Relaxed structures: amorphous Fe71B11Si9Y9

A learned potential made each cell by melting and quenching, and DFT then relaxed it at 0 K.

A cell of the glass, with its volume free (11 B, 71 Fe, 9 Si and 9 Y atoms), relaxed in r2SCAN:
100
Lattice="10.8568 0 0 0 10.8568 0 0 0 10.8568" pbc="T T T"
Fe 10.765 6.022 0.038
Fe 3.486 0.404 0.139
Fe 7.715 0.613 0.09
Fe 4.468 7.623 0.079
Fe 0.775 3.82 0.321
Fe 8.879 7.785 0.27
Fe 1.158 10.44 0.398
Fe 10.006 1.524 0.529
Fe 9.217 3.792 0.914
B 3.635 9.376 0.866
Fe 1.868 8.191 0.97
Si 7.452 9.379 0.992
Si 1.797 1.839 1.274
Si 6.804 4.623 1.383
Fe 2.058 5.875 1.408
B 8.064 2.145 1.458
Fe 4.505 5.517 1.535
Fe 6.424 7.103 1.482
Fe 9.879 9.875 1.636
Fe 8.829 5.92 1.804
Y 5.344 2.057 2.12
Fe 10.648 7.451 2.182
Fe 5.352 9.901 2.187
Fe 2.878 3.83 2.276
Fe 7.802 0.328 2.513
Fe 2.965 10.739 2.453
Fe 3.764 7.954 2.556
Fe 0.593 0.573 2.791
Fe 9.58 1.902 2.921
Fe 8.416 8.211 2.861
B 1.71 7.21 2.997
Y 0.074 4.423 3.105
Fe 7.845 3.545 3.19
B 5.274 6.6 3.33
Fe 1.173 9.197 3.272
Fe 5.307 4.521 3.521
Fe 7.355 5.994 3.57
Fe 2.092 2.219 3.743
Fe 2.957 5.739 3.709
B 9.369 6.599 3.762
Fe 6.244 8.448 3.956
Si 6.248 0.145 4.32
Fe 4.03 1.19 4.438
B 3.558 3.559 4.356
Fe 4.075 9.637 4.468
Fe 0.3 6.984 4.64
B 4.362 7.353 4.575
Y 9.484 10.232 4.619
Fe 2.437 8.003 4.936
Fe 1.864 10.78 4.991
Si 0.262 1.907 5.115
Fe 8.769 2.309 5.069
Fe 6.106 6.438 5.44
Fe 8.361 7.643 5.438
Fe 1.619 4.37 5.478
Y 6.009 3.065 5.686
Fe 3.991 5.33 5.729
Y 9.061 4.977 5.923
Fe 0.48 8.91 6.241
Fe 5.145 0.012 6.439
Fe 7.606 0.717 6.37
Fe 4.645 8.169 6.404
B 9.551 1.252 6.708
Si 7.04 9.304 6.65
Y 2.799 2.223 6.855
Fe 2.845 9.755 7.023
B 5.591 5.374 7.087
Fe 0.524 0.363 7.18
Fe 10.758 2.935 7.318
Y 1.985 6.755 7.347
Fe 6.962 7.141 7.505
Fe 9.281 10.013 7.502
Fe 8.195 2.78 7.585
Fe 3.903 4.623 8.046
Fe 7.07 4.821 8.331
Fe 5.65 2.834 8.412
Y 9.666 7.175 8.44
Fe 5.352 9.124 8.429
Fe 6.819 0.613 8.522
Fe 4.736 6.738 8.486
Fe 4.4 0.475 8.585
Fe 0.734 9.282 8.719
Fe 1.252 4.352 8.777
Fe 9.27 1.21 8.881
Si 2.177 0.231 8.982
Fe 7.703 9.424 9.258
Fe 9.709 3.892 9.352
Fe 0.682 1.935 9.485
Fe 3.036 8.916 9.571
Si 6.662 7.462 9.914
B 1.296 7.597 9.859
Fe 2.777 6.111 10.042
Fe 9.766 10.046 10.095
Fe 7.44 2.954 10.23
Fe 5.595 5.249 10.225
Si 5.568 1.351 10.325
Y 3.448 3.239 10.305
Fe 8.123 5.556 10.392
Fe 5.49 9.839 10.627
B 0.009 8.36 10.812

A cell of the glass, with its volume free (11 B, 71 Fe, 9 Si and 9 Y atoms), relaxed in r2SCAN:
100
Lattice="10.8894 0 0 0 10.8894 0 0 0 10.8894" pbc="T T T"
Fe 8.357 4.905 0.121
Y 3.953 2.032 0.291
Fe 10.307 8.383 0.284
B 8.092 9.373 0.311
B 10.557 10.597 0.341
Fe 0.855 1.449 0.38
Fe 6.17 8.458 0.542
Fe 2.196 8.183 0.814
Fe 6.165 4.328 0.887
Fe 2.436 5.402 0.944
Fe 8.135 2.65 1.222
Y 10.792 4.025 1.265
Fe 4.629 6.41 1.251
B 9.246 10.062 1.446
Fe 7.006 6.411 1.724
Fe 2.68 10.823 1.736
Fe 9.823 1.094 1.939
Fe 9.477 6.482 1.944
Fe 4.235 8.781 1.902
Y 6.476 0.075 1.958
Fe 8.232 8.44 2.213
Fe 0.407 9.955 2.161
Fe 2.139 2.628 2.261
Fe 0.909 6.928 2.408
B 0.809 1.151 2.546
Fe 3.983 4.178 2.522
Fe 6.262 2.988 2.76
Fe 8.185 4.523 2.789
Fe 3.335 6.738 3.132
Fe 4.224 1.67 3.188
Fe 1.676 4.863 3.381
Fe 5.957 8.014 3.384
Si 2.214 8.867 3.352
Fe 8.695 10.535 3.507
Si 8.584 2.213 3.642
Fe 5.747 5.383 3.637
Fe 4.226 10.227 3.817
Fe 2.115 0.65 3.964
Fe 0.257 2.767 4.072
Fe 7.924 6.573 4.122
B 7.822 8.764 4.19
B 4.899 3.353 4.318
Fe 10.235 5.311 4.276
Fe 10.564 0.463 4.588
Fe 6.267 1.568 4.595
Fe 2.736 2.98 4.629
Y 10.295 8.263 4.758
Fe 6.339 10.088 4.89
Fe 1.81 6.841 5.012
Fe 3.716 5.196 5.079
Fe 7.333 3.876 5.174
Fe 1.698 9.832 5.417
B 8.305 9.857 5.541
Fe 8.334 0.949 5.65
Fe 1.208 4.67 5.765
Y 4.333 8.285 5.954
Si 1.297 1.414 6.111
Fe 6.131 5.907 6.057
Fe 7.496 8.061 6.084
Y 4.049 0.838 6.19
Fe 5.054 3.637 6.331
Si 8.647 5.854 6.355
Si 6.673 1.975 6.897
Y 9.945 3.029 7.002
Fe 2.521 3.34 7.026
Si 1.541 8.081 7.016
Fe 0.085 6.191 7.135
Fe 9.712 10.371 7.112
Fe 6.757 10.157 7.303
Fe 1.288 10.383 7.663
B 1.121 4.633 7.89
Y 3.555 5.933 8.055
Fe 6.892 7.256 8.129
Fe 8.112 1.008 8.457
Y 6.991 4.344 8.546
Si 4.188 3.036 8.558
Si 3.43 10.421 8.614
Fe 5.322 0.952 8.678
Fe 2.009 1.559 8.748
Fe 9.291 6.718 8.667
Fe 0.024 8.563 8.773
Fe 5.188 8.724 8.958
Fe 8.51 9.225 8.991
Fe 10.549 0.552 9.21
Fe 2.58 8.334 9.241
Fe 10.532 4.721 9.341
B 0.338 2.616 9.574
Fe 1.995 3.844 9.659
Fe 9.235 2.672 9.932
Si 6.584 10.44 9.963
Fe 5.877 6.44 10.154
Fe 0.997 6.593 10.153
Fe 6.725 2.068 10.323
Fe 1.622 10.289 10.343
Fe 4.291 4.624 10.411
Fe 8.125 7.337 10.638
Fe 8.684 0.428 10.721
B 9.917 6.25 10.698
B 4.185 7.911 10.686
Fe 4.187 10.026 10.778

A cell of the glass, with its volume free (11 B, 71 Fe, 9 Si and 9 Y atoms), relaxed in r2SCAN:
100
Lattice="10.9078 0 0 0 10.9078 0 0 0 10.9078" pbc="T T T"
Fe 4.69 3.245 0.031
Fe 9.969 5.176 0.059
Si 5.556 1.036 0.201
Fe 7.057 9.986 0.192
Fe 9.408 0.441 0.288
B 3.031 4.823 0.269
B 8.957 9.327 0.38
Fe 1.298 7.94 0.493
Fe 5.959 7.814 0.815
Fe 4.868 5.695 0.86
Fe 7.635 5.838 0.889
Fe 3.144 1.268 1.082
Fe 9.844 7.534 1.147
Fe 1.076 4.063 1.198
B 0.555 6.158 1.163
Fe 10.788 9.781 1.364
Fe 7.425 1.63 1.634
Fe 2.506 6.217 1.735
Fe 8.781 3.617 1.756
Fe 3.718 8.363 1.777
Fe 6.272 4.067 1.933
Fe 3.491 3.812 2.037
Fe 5.6 10.257 2.095
Si 8.429 10.45 2.209
Fe 7.738 8.183 2.308
B 6.293 6.403 2.395
Fe 5.055 1.823 2.459
Fe 10.187 5.387 2.484
Y 10.597 1.779 2.72
Fe 0.693 7.537 2.87
Y 1.895 10.196 2.966
Fe 4.348 6.006 3.158
B 9.39 7.254 3.168
Fe 8.004 5.681 3.316
Fe 2.659 2.077 3.358
Fe 5.454 8.202 3.537
Fe 9.93 9.221 3.571
Fe 7.588 3.256 3.915
B 6.18 6.041 4.12
Fe 2.963 7.722 4.146
Y 1.67 4.873 4.16
Fe 9.711 4.134 4.452
Y 7.561 0.533 4.693
Y 4.783 3.474 4.751
Fe 10.324 6.524 4.809
Y 4.259 10.839 4.794
Si 0.673 8.456 5.114
Y 7.868 7.888 5.412
Fe 4.841 6.28 5.58
Fe 7.203 5.109 5.693
Fe 2.338 2.462 5.88
B 2.914 7.009 6.012
Y 0.003 0.431 6.06
Fe 4.687 8.475 6.171
Fe 8.872 3.03 6.332
Fe 0.298 3.544 6.49
Fe 6.641 2.754 6.597
Fe 3.043 4.922 6.605
Si 9.498 5.473 6.639
Fe 2.253 8.975 6.689
Fe 0.927 6.573 6.835
B 8.602 9.977 6.824
Si 6.513 9.952 6.938
Si 2.816 0.576 7.247
Fe 5.156 1.017 7.203
Fe 10.376 8.777 7.444
Si 5.364 4.822 7.454
Fe 8.054 0.945 7.586
B 9.955 2.254 7.879
Fe 3.7 2.906 7.929
Fe 3.476 6.897 7.918
Fe 7.664 4.726 8.001
Fe 1.554 4.505 8.271
Fe 1.134 2.002 8.369
Fe 3.828 9.441 8.413
B 8.322 2.829 8.468
Fe 9.997 4.312 8.601
Y 6.204 7.581 8.592
Fe 1.391 10.381 8.651
Fe 5.997 2.678 8.922
Fe 1.571 7.945 8.919
Si 10.178 0.522 9.002
Fe 10.146 6.824 9.005
Fe 8.376 9.769 8.977
Fe 6.008 10.794 9.072
Fe 3.839 4.957 9.306
Fe 3.595 0.962 9.557
B 8.32 5.7 9.682
Fe 6.179 5.15 9.902
Fe 10.582 9.194 9.926
Fe 7.729 1.352 9.986
Fe 1.418 5.758 10.207
Fe 2.256 3.034 10.252
Fe 10.266 2.701 10.404
Fe 7.991 3.71 10.373
Fe 3.621 7.286 10.393
Fe 8.23 7.659 10.408
Si 4.746 9.514 10.63
Fe 2.434 9.83 10.73
Fe 1.004 0.868 10.864

A cell of the glass, with its volume free (11 B, 71 Fe, 9 Si and 9 Y atoms), relaxed in r2SCAN:
100
Lattice="10.8817 0 0 0 10.8817 0 0 0 10.8817" pbc="T T T"
B 6.014 5.597 0.002
Fe 9.83 7.533 0.027
Fe 6.001 7.822 0.001
Fe 0.072 5.436 0.222
Fe 7.027 3.679 0.346
Fe 7.945 5.986 0.465
Fe 4.016 0.356 0.749
Fe 3.519 8.199 0.771
Fe 1.361 10.858 0.857
Fe 1.19 8.129 0.999
Si 2.487 5.898 1.098
Fe 8.856 2.352 1.249
Si 10.115 9.537 1.254
Y 0.953 2.896 1.444
Fe 8.26 10.862 1.378
Y 4.294 3.357 1.548
Fe 7.816 8.442 1.538
Fe 9.335 4.625 1.739
Fe 6.331 1.378 1.824
Fe 5.481 9.567 2.022
Fe 10.306 0.741 2.494
Fe 0.693 5.522 2.53
Si 2.984 9.756 2.509
Y 5.193 6.549 2.62
Fe 10.237 7.427 2.708
Fe 7.306 3.822 2.868
Si 8.078 6.358 2.927
B 7.28 10.127 2.894
B 9.325 2.914 3.091
Fe 2.173 7.528 3.104
Fe 0.732 9.602 3.073
Fe 4.21 0.763 3.186
Fe 8.021 1.302 3.507
Fe 2.821 5.037 3.501
Fe 1.73 1.011 3.63
Fe 9.191 9.506 3.655
Fe 9.71 4.702 4.037
Fe 6.958 8.457 4.109
Fe 5.662 2.468 4.32
Si 1.067 3.695 4.372
Fe 6.26 10.847 4.445
Fe 3.271 2.858 4.523
Fe 4.554 9.01 4.497
Fe 10.355 2.048 4.604
Fe 0.829 6.018 4.819
Fe 7.216 5.518 5.024
Fe 9.301 6.861 4.958
Fe 2.389 9.951 5.027
Fe 8.212 3.127 5.142
Fe 4.669 4.803 5.11
Fe 3.221 6.791 5.105
Fe 0.555 8.277 5.119
Fe 10.843 10.618 5.263
Si 4.237 0.659 5.571
Fe 8.474 0.176 5.672
B 7.514 7.588 5.745
B 6.368 3.776 5.916
Fe 5.486 7.115 5.967
Fe 9.253 8.83 6.195
Fe 10.378 4.177 6.288
Fe 2.201 4.686 6.308
Fe 6.787 1.608 6.391
Y 1.513 1.68 6.536
B 1.742 6.908 6.547
B 5.951 5.225 6.818
Fe 3.304 8.327 6.842
Fe 9.451 1.91 6.871
Fe 10.629 6.559 6.989
Fe 8.062 6.602 7.287
Y 6.548 9.54 7.333
Y 4.427 2.891 7.422
Fe 1.016 9.29 7.414
Fe 3.175 10.53 7.537
Fe 3.907 5.887 7.635
Fe 9.887 10.652 7.926
Y 7.708 3.867 8.177
Fe 9.743 8.214 8.428
Fe 7.938 1.024 8.707
Fe 6.017 6.311 8.702
Y 0.182 3.318 8.988
Fe 4.469 8.23 8.978
Si 4.671 0.065 9.211
Si 1.164 0.527 9.17
Fe 9.512 5.839 9.203
Y 1.584 6.946 9.213
Si 7.819 7.564 9.5
Fe 5.077 4.2 9.715
Fe 2.78 4.323 9.798
Fe 3.093 1.815 9.875
Fe 0.228 9.438 9.95
Fe 2.698 9.697 9.874
Fe 5.688 1.938 10.098
B 8.722 2.502 10.102
Fe 8.623 9.711 10.063
Fe 4.164 6.225 10.402
Fe 10.002 0.753 10.605
B 9.139 4.116 10.617
B 4.739 9.458 10.729
Fe 6.468 10.494 10.661
B 7.61 1.374 10.818
